Relaxed point defects in CuAgP2S2 (P21/m)

Each is one defect in a periodic cell, named by the atoms that it adds and removes. Nearby atoms may have rearranged, and its site needn't be the most stable one. Unless it was free, the lattice is the bulk crystal's, which may come from another functional.

Cu in place of one S atom (Ag12Cu13P24S23, charge +1), loosely relaxed in r2SCAN:
72
Lattice="-0.0944 0 -11.1119 -11.527 0 -0.1559 -0.0472 10.6695 -5.5559" pbc="T T T"
Cu -7.95 10.506 -15.81
S -7.922 8.247 -15.425
P -11.557 7.97 -14.78
Ag -4.101 8.007 -14.501
Ag -7.674 6.258 -13.436
Ag -7.715 9.5 -13.252
P -0.24 6.224 -13.144
P -0.229 9.776 -13.128
S -3.865 9.783 -12.65
S -3.881 6.216 -12.631
S -9.931 2.677 -12.296
S -9.921 6.238 -12.285
S -9.936 9.793 -12.227
P -5.843 2.617 -11.922
P -5.827 6.216 -11.913
P -5.787 9.761 -11.89
Cu -1.844 2.652 -11.603
Cu -1.83 6.205 -11.601
Cu -1.826 9.78 -11.594
Cu -10.19 0.854 -10.957
Cu -9.906 4.451 -10.804
Cu -9.853 7.977 -10.763
P -5.967 0.887 -10.467
P -5.886 4.4 -10.494
P -5.857 7.978 -10.442
S -1.755 0.878 -10.086
S -1.796 4.42 -10.111
S -1.77 7.986 -10.125
S -7.854 4.29 -9.787
S -7.808 7.972 -9.716
P -11.47 0.877 -9.17
P -11.487 4.436 -9.246
P -11.473 7.982 -9.244
Ag -4.091 0.943 -8.981
Ag -4.059 4.412 -8.965
Ag -4.009 7.994 -8.957
Ag -7.608 6.11 -7.922
Ag -7.538 9.804 -7.881
Ag -7.63 2.855 -7.796
P -0.17 2.697 -7.568
P -0.187 6.229 -7.605
P -0.184 9.797 -7.604
S -3.821 2.652 -7.073
S -3.835 6.195 -7.095
S -3.738 9.753 -7.125
S -9.861 2.657 -6.695
S -9.872 6.193 -6.746
S -9.839 9.743 -6.748
P -5.778 6.203 -6.377
P -5.673 9.828 -6.377
P -5.758 2.644 -6.344
Cu -1.785 6.226 -6.067
Cu -1.773 2.696 -6.034
Cu -1.753 9.793 -6.024
Cu -9.933 7.923 -5.255
Cu -9.832 0.891 -5.198
Cu -9.835 4.443 -5.202
P -5.788 8.041 -4.962
P -5.818 0.887 -4.894
P -5.825 4.464 -4.897
S -1.729 0.886 -4.571
S -1.751 4.453 -4.553
S -1.755 7.987 -4.556
S -7.774 0.906 -4.191
S -7.785 4.555 -4.182
P -11.437 0.885 -3.68
P -11.449 4.436 -3.681
Ag -3.968 0.903 -3.4
Ag -3.995 4.445 -3.375
Ag -7.565 2.69 -2.36
P -0.155 2.681 -2.048
S -3.791 2.641 -1.527

Cu in place of one S atom (Ag12Cu13P24S23, charge -1), loosely relaxed in r2SCAN:
72
Lattice="-0.0944 0 -11.1119 -11.527 0 -0.1559 -0.0472 10.6695 -5.5559" pbc="T T T"
S -7.903 8.025 -15.277
P -11.533 8.045 -14.729
Ag -4.08 8.086 -14.557
Ag -7.717 6.231 -13.423
Ag -7.721 9.828 -13.387
P -0.312 6.234 -13.114
P -0.124 9.817 -13.016
S -3.834 9.857 -12.723
S -3.888 6.287 -12.619
S -9.977 6.206 -12.276
S -10.043 2.679 -12.245
S -9.86 9.667 -12.049
P -5.771 9.794 -11.987
P -5.925 2.662 -11.938
P -5.853 6.218 -11.938
Cu -2.111 2.218 -11.684
Cu -1.834 9.792 -11.585
Cu -1.855 6.124 -11.506
Cu -9.92 0.88 -10.822
Cu -9.912 4.451 -10.748
Cu -9.883 7.872 -10.665
P -5.836 0.903 -10.48
P -5.927 4.438 -10.477
P -5.871 7.989 -10.503
Cu -0.989 0.865 -10.135
S -1.758 4.225 -10.14
S -1.793 7.967 -10.112
S -7.801 0.898 -9.766
Ag -3.481 0.891 -9.654
S -7.863 4.445 -9.723
S -7.797 7.996 -9.724
P -11.489 4.373 -9.185
P -11.514 7.964 -9.181
Ag -4.034 4.397 -9.008
Ag -4.045 7.838 -9.003
P -10.974 0.873 -8.828
Ag -7.678 6.191 -7.855
Ag -7.747 9.792 -7.872
Ag -7.684 2.593 -7.831
P -0.255 6.226 -7.558
P -0.31 9.813 -7.578
P -0.095 2.638 -7.48
S -3.794 2.567 -7.19
S -3.983 9.672 -7.205
S -3.844 6.146 -7.069
S -9.934 6.242 -6.701
S -9.996 9.77 -6.695
S -9.831 2.768 -6.51
P -5.726 2.647 -6.441
P -5.808 6.226 -6.378
P -5.88 9.789 -6.38
Cu -2.067 10.214 -6.147
Cu -1.801 2.708 -6.045
Cu -1.817 6.38 -5.974
Cu -9.83 0.877 -5.177
Cu -9.861 7.987 -5.18
Cu -9.835 4.538 -5.097
P -5.789 0.903 -4.955
P -5.82 4.478 -4.95
P -5.872 8.038 -4.92
S -1.754 0.905 -4.552
S -1.738 4.524 -4.574
S -1.704 8.23 -4.559
S -7.731 0.899 -4.209
S -7.748 4.461 -4.176
P -11.464 0.87 -3.65
P -11.473 4.47 -3.622
Ag -3.988 0.901 -3.395
Ag -3.987 4.632 -3.449
Ag -7.702 2.635 -2.315
P -0.271 2.615 -1.993
S -3.93 2.77 -1.642

P in place of one Ag atom (Ag11Cu12P25S24, charge -2), loosely relaxed in r2SCAN:
72
Lattice="-0.0944 0 -11.1119 -11.527 0 -0.1559 -0.0472 10.6695 -5.5559" pbc="T T T"
S -7.861 8.033 -15.338
P -11.517 8.01 -14.785
Ag -4.103 8.571 -14.595
Ag -7.457 9.863 -13.504
Ag -7.674 6.251 -13.442
P -0.258 6.249 -13.139
P -0.168 9.837 -13.145
S -3.923 6.271 -12.718
S -9.93 2.719 -12.303
S -9.948 6.253 -12.27
S -9.829 9.796 -12.324
S -3.804 9.573 -12.204
P -5.836 2.702 -11.936
P -5.832 6.24 -11.92
P -5.781 9.76 -11.786
Cu -1.904 6.22 -11.629
Cu -1.823 2.628 -11.541
Cu -1.646 9.869 -11.506
Cu -9.905 0.897 -10.895
Cu -9.873 4.459 -10.766
Cu -9.887 8.046 -10.794
P -5.941 0.726 -10.537
P -5.867 4.438 -10.508
P -5.911 7.998 -10.403
S -1.785 4.459 -10.095
S -1.753 7.999 -10.108
S -1.763 0.923 -9.992
S -7.922 0.906 -9.889
S -7.814 4.383 -9.768
S -7.88 7.901 -9.731
P -11.412 0.914 -9.265
P -11.472 4.456 -9.23
P -11.467 8.004 -9.228
P -4.625 0.461 -9.097
Ag -4.063 4.311 -8.945
Ag -4.026 7.987 -8.948
Ag -7.523 2.507 -7.926
Ag -7.637 6.092 -7.877
Ag -7.688 9.71 -7.95
P -0.154 2.688 -7.588
P -0.198 6.256 -7.583
P -0.23 9.816 -7.579
S -3.824 6.196 -7.103
S -3.842 9.752 -7.101
S -3.786 2.693 -6.983
S -9.828 2.68 -6.744
S -9.888 6.222 -6.715
S -9.916 9.769 -6.731
P -5.831 9.647 -6.473
P -5.779 6.137 -6.393
P -5.732 2.615 -6.345
Cu -1.736 2.71 -6.018
Cu -1.79 6.279 -6.029
Cu -1.794 9.884 -5.98
Cu -9.83 0.877 -5.244
Cu -9.839 4.419 -5.225
Cu -9.831 7.981 -5.221
P -5.825 7.936 -4.979
P -5.835 0.909 -4.851
P -5.819 4.405 -4.928
S -1.717 0.942 -4.496
S -1.734 4.483 -4.543
S -1.735 8.035 -4.525
S -7.802 0.923 -4.158
S -7.784 4.508 -4.232
P -11.402 0.903 -3.66
P -11.43 4.452 -3.676
Ag -4.01 4.465 -3.386
Ag -3.996 0.938 -3.333
Ag -7.559 2.76 -2.354
P -0.158 2.703 -2.019
S -3.767 2.704 -1.5

P in place of one Ag atom (Ag11Cu12P25S24, charge -1, atomic moments summing to 0.6 μB), loosely relaxed in r2SCAN:
72
Lattice="-0.0944 0 -11.1119 -11.527 0 -0.1559 -0.0472 10.6695 -5.5559" pbc="T T T"
S -7.872 8.033 -15.312
P -11.523 8.009 -14.788
Ag -4.117 8.534 -14.599
Ag -7.514 9.863 -13.476
Ag -7.663 6.229 -13.428
P -0.245 6.254 -13.14
P -0.177 9.829 -13.143
S -3.895 6.259 -12.726
S -9.922 2.709 -12.28
S -9.934 6.255 -12.273
S -3.804 9.579 -12.271
S -9.845 9.805 -12.313
P -5.787 2.675 -11.937
P -5.8 6.215 -11.93
P -5.784 9.751 -11.813
Cu -1.807 2.635 -11.55
Cu -1.877 6.222 -11.628
Cu -1.66 9.841 -11.505
Cu -9.927 0.891 -10.86
Cu -9.87 4.47 -10.766
Cu -9.897 8.041 -10.798
P -5.977 0.795 -10.585
P -5.857 4.428 -10.466
P -5.925 7.977 -10.423
S -1.774 4.455 -10.101
S -1.767 7.992 -10.1
S -1.79 0.913 -10.022
S -7.917 0.898 -9.854
S -7.809 4.395 -9.752
S -7.884 7.898 -9.737
P -11.455 0.918 -9.252
P -11.468 4.46 -9.228
P -11.474 8.005 -9.228
P -4.631 0.462 -9.089
Ag -4.03 4.381 -8.929
Ag -4.048 8.001 -8.947
Ag -7.699 9.704 -7.96
Ag -7.553 2.541 -7.892
Ag -7.628 6.114 -7.858
P -0.165 2.696 -7.584
P -0.184 6.256 -7.581
P -0.212 9.814 -7.587
S -3.818 6.216 -7.09
S -3.854 9.773 -7.089
S -3.786 2.664 -7.039
S -9.844 2.685 -6.731
S -9.878 6.227 -6.705
S -9.908 9.776 -6.722
P -5.845 9.654 -6.483
P -5.724 2.625 -6.354
P -5.768 6.155 -6.375
Cu -1.761 2.712 -6.033
Cu -1.78 6.267 -6.037
Cu -1.788 9.859 -6.005
Cu -9.83 0.885 -5.235
Cu -9.834 4.434 -5.212
Cu -9.831 7.989 -5.214
P -5.845 7.962 -4.964
P -5.831 0.904 -4.871
P -5.814 4.408 -4.92
S -1.717 0.936 -4.517
S -1.727 4.476 -4.549
S -1.739 8.03 -4.535
S -7.793 0.913 -4.168
S -7.773 4.479 -4.203
P -11.411 0.904 -3.664
P -11.428 4.454 -3.671
Ag -3.985 0.918 -3.364
Ag -3.989 4.475 -3.403
Ag -7.556 2.717 -2.321
P -0.139 2.702 -2.021
S -3.745 2.701 -1.523

P in place of one Ag atom (Ag11Cu12P25S24, charge +1, atomic moments summing to 0.6 μB), loosely relaxed in r2SCAN:
72
Lattice="-0.0944 0 -11.1119 -11.527 0 -0.1559 -0.0472 10.6695 -5.5559" pbc="T T T"
S -7.882 8.03 -15.308
P -11.513 7.984 -14.811
Ag -4.091 7.999 -14.535
Ag -7.633 9.857 -13.481
Ag -7.685 6.234 -13.437
P -0.245 6.229 -13.162
P -0.211 9.79 -13.179
S -3.891 6.304 -12.63
S -3.834 9.811 -12.512
S -9.936 2.686 -12.276
S -9.939 6.227 -12.292
S -9.904 9.784 -12.314
P -5.85 2.663 -12.01
P -5.85 6.192 -11.92
P -5.891 9.742 -11.859
Cu -1.84 2.643 -11.604
Cu -1.835 6.207 -11.613
Cu -1.72 9.791 -11.552
Cu -9.875 0.875 -10.829
Cu -9.872 4.453 -10.778
Cu -9.889 7.996 -10.814
P -5.859 0.893 -10.592
P -5.887 4.402 -10.499
P -5.91 7.935 -10.437
S -1.787 0.894 -10.097
S -1.788 4.424 -10.115
S -1.782 7.983 -10.115
S -7.801 0.904 -9.844
S -7.867 7.988 -9.754
S -7.825 4.443 -9.749
P -11.469 0.882 -9.279
P -11.473 4.453 -9.251
P -11.472 8.002 -9.245
Ag -4.045 4.472 -8.98
Ag -4.044 7.934 -8.944
P -4.122 0.868 -8.174
Ag -7.587 2.591 -7.918
Ag -7.627 6.199 -7.877
Ag -7.662 9.741 -7.916
P -0.165 2.687 -7.623
P -0.206 6.249 -7.604
P -0.196 9.805 -7.591
S -3.834 6.128 -7.064
S -3.824 9.728 -7.12
S -3.776 2.604 -6.971
S -9.856 2.665 -6.759
S -9.892 6.229 -6.751
S -9.888 9.774 -6.73
P -5.796 6.218 -6.36
P -5.797 9.754 -6.444
P -5.829 2.644 -6.314
Cu -1.681 2.704 -6.004
Cu -1.78 6.27 -6.038
Cu -1.793 9.832 -6.031
Cu -9.839 0.874 -5.267
Cu -9.843 4.439 -5.28
Cu -9.83 7.976 -5.249
P -5.851 0.877 -4.859
P -5.856 4.497 -4.882
P -5.846 8.044 -4.933
S -1.712 0.899 -4.533
S -1.73 4.474 -4.55
S -1.739 8.028 -4.549
S -7.808 0.911 -4.192
S -7.815 4.495 -4.213
P -11.399 0.881 -3.674
P -11.414 4.431 -3.693
Ag -3.977 0.878 -3.386
Ag -3.995 4.515 -3.388
Ag -7.628 2.717 -2.361
P -0.142 2.677 -2.039
S -3.782 2.693 -1.577

P in place of one Cu atom (Ag12Cu11P25S24, charge +2), loosely relaxed in r2SCAN:
72
Lattice="-0.0944 0 -11.1119 -11.527 0 -0.1559 -0.0472 10.6695 -5.5559" pbc="T T T"
S -7.843 8.044 -15.249
P -11.51 7.997 -14.758
Ag -4.066 7.991 -14.499
Ag -7.663 9.953 -13.484
Ag -7.665 6.219 -13.419
P -0.231 6.239 -13.135
P -0.245 9.736 -13.067
S -3.881 6.191 -12.644
S -3.891 9.749 -12.63
S -9.86 2.659 -12.357
S -9.924 6.142 -12.253
S -9.923 9.765 -12.256
P -5.763 2.659 -11.892
P -5.826 6.213 -11.912
P -5.841 9.782 -11.921
Cu -1.779 2.632 -11.56
Cu -1.845 6.187 -11.614
P -10.831 0.879 -11.527
Cu -1.878 9.709 -11.536
Cu -9.86 7.947 -10.823
Cu -9.834 4.381 -10.744
P -5.893 8.014 -10.479
P -5.915 0.896 -10.447
P -5.862 4.456 -10.45
S -1.761 4.416 -10.1
S -1.791 7.932 -10.103
S -1.931 0.883 -9.953
S -7.91 0.904 -9.942
S -7.8 4.408 -9.697
S -7.836 7.988 -9.742
P -11.468 7.939 -9.288
P -11.467 4.433 -9.209
P -0.111 0.879 -8.942
Ag -4.023 4.491 -8.943
Ag -4.068 8.037 -8.946
Ag -4.192 0.907 -8.838
Ag -7.622 2.475 -7.919
Ag -7.584 6.203 -7.881
Ag -7.481 9.753 -7.925
P -0.173 6.264 -7.6
P -0.193 9.807 -7.64
P -0.181 2.746 -7.507
S -3.848 2.692 -7.062
S -3.829 6.242 -7.081
S -3.779 9.784 -7.069
S -9.793 9.787 -6.759
S -9.876 2.713 -6.672
S -9.849 6.31 -6.749
P -5.799 2.652 -6.355
P -5.773 6.223 -6.35
P -5.72 9.775 -6.332
Cu -1.781 6.288 -6.07
Cu -1.82 2.715 -5.984
Cu -1.741 9.809 -5.99
Cu -9.817 0.883 -5.26
Cu -9.806 4.541 -5.247
Cu -9.779 7.993 -5.182
P -5.83 0.891 -4.913
P -5.849 4.446 -4.908
P -5.812 8.002 -4.888
S -1.723 0.87 -4.594
S -1.737 4.501 -4.576
S -1.713 8.015 -4.531
S -7.782 0.889 -4.188
S -7.793 4.471 -4.171
P -11.423 0.896 -3.722
P -11.427 4.511 -3.726
Ag -3.989 0.901 -3.399
Ag -3.998 4.438 -3.402
Ag -7.428 2.648 -2.371
P -0.169 2.728 -2.117
S -3.727 2.648 -1.518

P in place of one Cu atom (Ag12Cu11P25S24, charge -2), loosely relaxed in r2SCAN:
72
Lattice="-0.0944 0 -11.1119 -11.527 0 -0.1559 -0.0472 10.6695 -5.5559" pbc="T T T"
S -7.892 7.954 -15.314
P -11.519 7.961 -14.715
Ag -4.105 8.005 -14.508
Ag -7.753 6.207 -13.382
Ag -7.702 9.717 -13.409
P -0.249 6.198 -13.158
P -0.252 9.669 -13.132
S -3.898 6.206 -12.637
S -3.878 9.709 -12.579
S -9.933 9.732 -12.258
S -9.99 6.262 -12.189
P -5.712 2.603 -11.873
P -5.847 6.184 -11.914
P -5.844 9.732 -11.915
Cu -1.736 2.634 -11.64
Cu -1.838 6.21 -11.615
Cu -1.825 9.641 -11.566
Cu -9.893 4.214 -10.746
Cu -9.891 8.018 -10.707
P -10.084 1.875 -10.62
P -5.828 4.437 -10.461
P -5.682 0.809 -10.407
P -5.911 7.979 -10.449
S -1.783 0.904 -10.114
S -1.756 4.42 -10.118
S -1.824 7.919 -10.039
S -7.613 0.761 -9.765
S -7.775 4.425 -9.765
S -7.84 8.003 -9.684
P -11.455 1.204 -9.294
P -11.485 4.525 -9.171
P -11.5 8.005 -9.195
Ag -3.984 4.455 -8.951
Ag -3.894 0.842 -8.852
Ag -4.085 7.973 -8.944
Ag -7.662 2.543 -7.935
Ag -7.67 6.147 -7.862
Ag -7.608 9.807 -7.806
P -0.241 2.788 -7.563
P -0.239 6.299 -7.551
P -0.175 9.768 -7.602
S -3.858 2.652 -7.059
S -3.86 6.202 -7.068
S -3.773 9.737 -7.113
S -9.893 9.726 -6.776
S -9.907 2.658 -6.725
S -9.917 6.203 -6.687
P -5.823 2.64 -6.381
P -5.813 6.199 -6.36
P -5.706 9.774 -6.349
Cu -1.812 2.717 -6
Cu -1.82 6.324 -6.015
Cu -1.744 9.802 -6.029
Cu -9.874 0.851 -5.269
Cu -9.855 4.401 -5.228
Cu -9.872 8 -5.213
P -5.855 0.87 -4.928
P -5.877 4.436 -4.914
P -5.847 7.977 -4.91
S -1.747 0.838 -4.613
S -1.827 4.523 -4.587
S -1.738 8.052 -4.493
S -7.811 0.848 -4.228
S -7.802 4.409 -4.165
P -11.451 0.816 -3.712
P -11.495 4.382 -3.728
Ag -3.99 0.879 -3.427
Ag -4.042 4.469 -3.405
Ag -7.362 2.474 -2.35
P -0.154 2.666 -2.177
S -9.759 3.197 -1.822
S -3.703 2.665 -1.563

P in place of one Cu atom (Ag12Cu11P25S24, charge +1, atomic moments summing to 0.6 μB), loosely relaxed in r2SCAN:
72
Lattice="-0.0944 0 -11.1119 -11.527 0 -0.1559 -0.0472 10.6695 -5.5559" pbc="T T T"
S -7.852 8.046 -15.267
P -11.51 8.03 -14.755
Ag -4.051 7.989 -14.509
Ag -7.698 9.949 -13.478
Ag -7.667 6.226 -13.424
P -0.237 6.253 -13.151
P -0.278 9.747 -13.039
S -3.888 6.193 -12.638
S -3.907 9.745 -12.629
S -9.839 2.682 -12.409
S -9.925 6.143 -12.267
S -9.937 9.746 -12.236
P -5.745 2.655 -11.886
P -5.832 6.216 -11.909
P -5.86 9.782 -11.928
P -10.811 0.894 -11.633
Cu -1.841 6.212 -11.62
Cu -1.745 2.623 -11.54
Cu -1.906 9.71 -11.527
Cu -9.844 4.376 -10.756
Cu -9.88 7.934 -10.802
P -5.9 8.019 -10.473
P -5.884 0.897 -10.435
P -5.86 4.458 -10.443
S -1.752 4.428 -10.108
S -1.82 7.935 -10.082
S -7.877 0.9 -9.945
S -1.846 0.881 -9.929
S -7.804 4.413 -9.71
S -7.845 7.987 -9.741
P -11.487 7.921 -9.277
P -11.463 4.398 -9.204
P -11.544 0.881 -9.027
Ag -4.116 0.903 -8.867
Ag -4.006 4.478 -8.947
Ag -4.082 8.041 -8.934
Ag -7.645 2.475 -7.917
Ag -7.602 6.199 -7.877
Ag -7.442 9.764 -7.936
P -0.198 9.804 -7.663
P -0.182 6.232 -7.601
P -0.219 2.722 -7.481
S -3.854 2.685 -7.062
S -3.837 6.236 -7.078
S -3.755 9.781 -7.05
S -9.778 9.788 -6.847
S -9.885 2.717 -6.665
S -9.864 6.318 -6.736
P -5.809 2.652 -6.366
P -5.782 6.22 -6.351
P -5.701 9.781 -6.325
Cu -1.784 6.25 -6.069
Cu -1.846 2.718 -5.963
Cu -1.701 9.831 -5.978
Cu -9.829 0.881 -5.258
Cu -9.828 4.543 -5.239
Cu -9.797 8.05 -5.208
P -5.835 0.894 -4.92
P -5.857 4.443 -4.911
P -5.813 8 -4.886
S -1.749 0.871 -4.58
S -1.766 4.499 -4.541
S -1.703 8.006 -4.549
S -7.786 0.893 -4.194
S -7.802 4.473 -4.177
P -11.435 0.887 -3.731
P -11.441 4.528 -3.719
Ag -4.004 0.897 -3.387
Ag -4.025 4.437 -3.386
Ag -7.398 2.648 -2.377
P -0.159 2.699 -2.115
S -3.705 2.647 -1.501

P in place of one Cu atom (Ag12Cu11P25S24, charge -1, atomic moments summing to 0.6 μB), loosely relaxed in r2SCAN:
72
Lattice="-0.0944 0 -11.1119 -11.527 0 -0.1559 -0.0472 10.6695 -5.5559" pbc="T T T"
S -7.884 7.989 -15.269
P -11.52 7.912 -14.684
Ag -4.11 8.02 -14.484
Ag -7.605 6.181 -13.457
Ag -7.749 9.815 -13.407
P -0.27 6.11 -13.177
P -0.244 9.581 -13.112
S -3.869 6.202 -12.642
S -3.879 9.751 -12.621
S -9.901 6.066 -12.371
S -9.956 9.601 -12.191
P -5.781 2.626 -11.868
P -5.809 6.196 -11.903
P -5.842 9.761 -11.941
Cu -1.832 2.755 -11.687
Cu -1.827 6.153 -11.601
Cu -1.847 9.575 -11.588
Cu -9.902 7.742 -10.752
P -10.119 2.641 -10.667
Cu -9.798 4.895 -10.464
P -5.895 8.009 -10.47
P -5.762 0.837 -10.419
P -5.809 4.47 -10.431
S -1.693 0.973 -10.244
S -1.775 4.435 -10.048
S -1.819 7.881 -10.04
S -7.717 0.825 -9.84
S -7.841 8.045 -9.748
S -7.684 4.548 -9.586
P -11.311 1.233 -9.506
P -11.507 7.971 -9.19
P -11.518 4.676 -9.105
Ag -3.86 0.88 -8.963
Ag -3.997 4.457 -8.908
Ag -4.086 8.006 -8.934
Ag -7.61 2.491 -7.932
Ag -7.684 6.394 -7.789
Ag -7.668 9.769 -7.781
P -0.13 2.769 -7.684
P -0.187 9.752 -7.593
P -0.287 6.348 -7.464
S -3.835 2.635 -7.082
S -3.789 9.75 -7.089
S -3.869 6.216 -7.044
S -9.851 2.61 -6.752
S -9.939 6.176 -6.668
S -9.943 9.659 -6.69
P -5.791 2.622 -6.382
P -5.816 6.229 -6.326
P -5.732 9.773 -6.348
Cu -1.737 2.624 -6.136
Cu -1.761 9.782 -6.012
Cu -1.873 6.301 -5.936
Cu -9.856 0.79 -5.297
Cu -9.843 4.356 -5.241
Cu -9.86 7.926 -5.154
P -5.848 0.861 -4.91
P -5.868 4.425 -4.923
P -5.842 8.002 -4.879
S -1.768 0.779 -4.694
S -1.767 4.39 -4.627
S -1.743 8.045 -4.455
S -7.803 0.856 -4.208
S -7.811 4.401 -4.185
P -11.494 0.827 -3.776
P -11.462 4.372 -3.736
Ag -3.963 0.86 -3.43
Ag -4.004 4.47 -3.441
Ag -7.445 2.604 -2.345
P -0.265 2.608 -2.231
S -9.89 2.156 -1.553
S -3.786 2.683 -1.584

P in place of one S atom (Ag12Cu12P25S23, charge +1), relaxed in r2SCAN:
72
Lattice="-0.0944 0 -11.1119 -11.527 0 -0.1559 -0.0472 10.6695 -5.5559" pbc="T T T"
S -7.885 8.013 -15.283
P -11.533 7.986 -14.785
Ag -4.088 7.958 -14.494
Ag -7.666 6.219 -13.418
Ag -7.678 9.8 -13.424
P -0.241 6.199 -13.128
P -0.23 9.771 -13.139
S -3.867 9.756 -12.653
S -3.869 6.185 -12.621
S -9.942 2.653 -12.253
S -9.93 6.197 -12.269
S -9.935 9.756 -12.254
P -5.835 2.646 -11.892
P -5.823 6.206 -11.905
P -5.819 9.775 -11.926
Cu -1.895 2.669 -11.556
Cu -1.837 6.206 -11.561
Cu -1.836 9.787 -11.572
Cu -9.875 0.861 -10.79
Cu -9.871 4.422 -10.774
Cu -9.859 7.957 -10.8
P -5.88 7.998 -10.466
P -5.868 0.882 -10.414
P -5.884 4.438 -10.443
P -1.815 0.861 -10.177
S -1.78 4.419 -10.093
S -1.771 7.985 -10.118
S -7.84 0.912 -9.738
S -7.835 4.454 -9.722
S -7.827 8.018 -9.736
P -11.506 0.887 -9.249
P -11.465 4.409 -9.219
P -11.46 7.954 -9.243
Ag -3.925 0.893 -8.979
Ag -4.037 7.978 -8.954
Ag -4.041 4.412 -8.927
Ag -7.63 6.227 -7.862
Ag -7.637 2.646 -7.845
Ag -7.624 9.777 -7.843
P -0.175 2.641 -7.569
P -0.179 6.198 -7.592
P -0.195 9.729 -7.585
S -3.84 2.625 -7.063
S -3.838 6.194 -7.081
S -3.839 9.731 -7.074
S -9.885 2.657 -6.665
S -9.888 6.199 -6.696
S -9.901 9.757 -6.698
P -5.787 2.655 -6.341
P -5.785 6.213 -6.347
P -5.778 9.77 -6.332
Cu -1.79 2.676 -6.026
Cu -1.792 6.22 -6.047
Cu -1.779 9.796 -5.992
Cu -9.838 0.85 -5.221
Cu -9.835 4.433 -5.2
Cu -9.835 7.977 -5.222
P -5.844 0.882 -4.897
P -5.849 4.444 -4.893
P -5.84 7.995 -4.891
S -1.735 4.445 -4.553
S -1.736 7.975 -4.561
S -1.743 0.888 -4.546
S -7.792 0.883 -4.169
S -7.791 4.446 -4.155
P -11.448 0.85 -3.658
P -11.446 4.426 -3.664
Ag -4.003 0.833 -3.384
Ag -3.993 4.44 -3.395
Ag -7.58 2.637 -2.294
P -0.15 2.624 -1.997
S -3.805 2.642 -1.545

S in place of one Ag atom (Ag11Cu12P24S25, charge -1), loosely relaxed in r2SCAN:
72
Lattice="-0.0944 0 -11.1119 -11.527 0 -0.1559 -0.0472 10.6695 -5.5559" pbc="T T T"
S -7.872 8.053 -15.293
P -11.528 7.993 -14.776
Ag -4.1 8.171 -14.506
Ag -7.664 6.247 -13.417
Ag -7.577 9.846 -13.436
P -0.229 6.236 -13.135
P -0.17 9.812 -13.134
S -3.876 6.237 -12.665
S -3.808 9.738 -12.504
S -9.941 2.7 -12.268
S -9.924 6.244 -12.256
S -9.859 9.788 -12.268
P -5.864 2.724 -11.999
P -5.81 6.228 -11.917
P -5.75 9.777 -11.887
Cu -1.839 6.217 -11.607
Cu -1.744 9.791 -11.565
Cu -1.824 2.6 -11.535
Cu -9.914 0.882 -10.864
Cu -9.875 4.458 -10.751
Cu -9.892 8.018 -10.766
P -6.051 0.873 -10.646
P -5.88 4.433 -10.476
P -5.876 8.002 -10.46
S -1.778 4.435 -10.099
S -1.773 7.989 -10.106
S -1.762 0.892 -9.973
S -7.935 0.91 -9.834
S -7.835 7.938 -9.765
S -7.821 4.413 -9.734
S -4.674 0.803 -9.335
P -11.427 0.885 -9.242
P -11.475 4.439 -9.218
P -11.484 7.994 -9.216
Ag -4.036 8.013 -8.952
Ag -4.046 4.329 -8.94
Ag -7.54 2.576 -7.871
Ag -7.605 6.169 -7.861
Ag -7.688 9.707 -7.941
P -0.13 2.674 -7.574
P -0.181 6.244 -7.577
P -0.213 9.802 -7.571
S -3.818 6.206 -7.106
S -3.836 9.758 -7.072
S -3.766 2.68 -6.987
S -9.82 2.677 -6.703
S -9.871 6.221 -6.707
S -9.902 9.759 -6.713
P -5.822 9.691 -6.463
P -5.754 6.182 -6.358
P -5.701 2.64 -6.337
Cu -1.716 2.699 -6.018
Cu -1.786 6.249 -6.045
Cu -1.778 9.874 -5.975
Cu -9.827 0.88 -5.211
Cu -9.843 4.435 -5.202
Cu -9.834 7.974 -5.199
P -5.798 0.892 -4.877
P -5.822 4.433 -4.904
P -5.84 8.009 -4.931
S -1.713 0.896 -4.541
S -1.73 4.464 -4.542
S -1.736 8.012 -4.541
S -7.766 0.9 -4.181
S -7.784 4.527 -4.213
P -11.423 0.879 -3.658
P -11.436 4.437 -3.659
Ag -3.964 0.906 -3.359
Ag -3.986 4.46 -3.389
Ag -7.623 2.729 -2.382
P -0.158 2.678 -2.015
S -3.787 2.679 -1.506
